Relaxed surfaces of Ir3Sc4Hg3 (P4/mmm)

Miller indices refer to the conventional cell with roughly a = 3.2 Å, c = 17.9 Å. A slab's termination, or an adsorbate's site, needn't be the most stable one. Unless it was free, the lattice is the bulk crystal's, which may come from another functional.

A (001) slab (3 Hg, 3 Ir and 4 Sc atoms), relaxed in r2SCAN with the first 5 atoms held:
10
Lattice="3.1571 0 0 0 3.1571 0 0 0 31.5546" pbc="T T F"
Sc 1.579 1.579 12.979
Ir 0 0 14.628
Sc 1.579 1.579 16.277
Ir 0 0 17.998
Sc 1.579 1.579 19.604
Hg 0 0 7.591
Sc 1.579 1.579 9.669
Ir 0 0 11.266
Hg 0 0 21.769
Hg 1.579 1.579 24.302

A (001) slab (6 Hg, 6 Ir and 8 Sc atoms), relaxed in r2SCAN:
20
Lattice="3.1571 0 0 0 6.3141 0 0 0 33.8528" pbc="T T F"
Hg 1.579 4.736 7.622
Hg 0 0.056 9.793
Hg 0 3.101 9.793
Sc 1.579 1.579 11.96
Sc 1.579 4.736 11.963
Ir 0 0.003 13.563
Ir 0 3.154 13.563
Sc 1.579 1.579 15.279
Sc 1.579 4.736 15.279
Ir 0 0 16.926
Ir 0 3.157 16.926
Sc 1.579 1.579 18.574
Sc 1.579 4.736 18.574
Ir 0 3.16 20.29
Ir 0 6.311 20.29
Sc 1.579 1.579 21.89
Sc 1.579 4.736 21.893
Hg 0 3.213 24.06
Hg 0 6.258 24.06
Hg 1.579 1.579 26.231
